Relaxed crystal structures

ErAuSn (F-43m), relaxed in r2SCAN:
{"group": "F-43m", "cell": {"a": 6.637}, "sites": [["Er", "4a", 0, 0, 0], ["Au", "4c", 0.25, 0.25, 0.25], ["Sn", "4b", 0.5, 0.5, 0.5]]}

K4Sn5 (I4mm), relaxed in r2SCAN:
{"group": "I4mm", "cell": {"a": 10.068, "c": 7.492}, "sites": [["K", "8d", 0.2773, 0, 0.5], ["Sn", "8c", 0.1471, 0.1471, 0.9342], ["Sn", "2a", 0, 0, 0.2164]]}

CsBa3SnBi (R3m), relaxed in r2SCAN:
{"group": "R3m", "cell": {"a": 6.022, "c": 30.142}, "sites": [["Sn", "3a", 0, 0, 0], ["Bi", "3a", 0, 0, 0.5111], ["Cs", "3a", 0, 0, 0.128], ["Ba", "3a", 0, 0, 0.3806], ["Ba", "3a", 0, 0, 0.6305], ["Ba", "3a", 0, 0, 0.8792]]}

Ba6Sn2C (Fm-3m), relaxed in r2SCAN:
{"group": "Fm-3m", "cell": {"a": 11.16}, "sites": [["C", "4a", 0, 0, 0], ["Sn", "8c", 0.25, 0.25, 0.25], ["Ba", "24e", 0.2419, 0, 0]]}

Cs2Ba2SnSe (R-3m), relaxed in r2SCAN:
{"group": "R-3m", "cell": {"a": 6.137, "c": 27.109}, "sites": [["Sn", "3a", 0, 0, 0], ["Se", "3b", 0, 0, 0.5], ["Cs", "6c", 0, 0, 0.1428], ["Ba", "6c", 0, 0, 0.3778]]}

Cs2Ba2SnTe (P21/m), relaxed in r2SCAN:
{"group": "P2_1/m", "cell": {"a": 9.232, "b": 5.654, "c": 11.281, "beta": 93.97}, "sites": [["Sn", "2e", 0.2386, 0.25, 0.4124], ["Ba", "2e", 0.0234, 0.25, 0.6589], ["Ba", "2e", 0.6342, 0.25, 0.4294], ["Te", "2e", 0.7618, 0.25, 0.1429], ["Cs", "2e", 0.5289, 0.25, 0.821], ["Cs", "2e", 0.1585, 0.25, 0.074]]}

Cs2Ba2SnTe (Pmc21), no spin, relaxed in r2SCAN:
{"group": "Pmc2_1", "cell": {"a": 5.958, "b": 10.102, "c": 9.993}, "sites": [["Cs", "2a", 0, 0.4283, 0.01], ["Ba", "2a", 0, 0.8472, 0.1512], ["Sn", "2a", 0, 0.1551, 0.3049], ["Cs", "2b", 0.5, 0.0896, 0.9863], ["Ba", "2b", 0.5, 0.679, 0.8498], ["Te", "2b", 0.5, 0.3567, 0.7047]]}

Cs2Ra2SnTe (P21/m), relaxed in r2SCAN:
{"group": "P2_1/m", "cell": {"a": 9.36, "b": 5.771, "c": 11.437, "beta": 93.31}, "sites": [["Sn", "2e", 0.2385, 0.25, 0.4082], ["Ra", "2e", 0.021, 0.25, 0.6623], ["Ra", "2e", 0.635, 0.25, 0.4257], ["Te", "2e", 0.7581, 0.25, 0.1336], ["Cs", "2e", 0.5292, 0.25, 0.8254], ["Cs", "2e", 0.1556, 0.25, 0.0733]]}
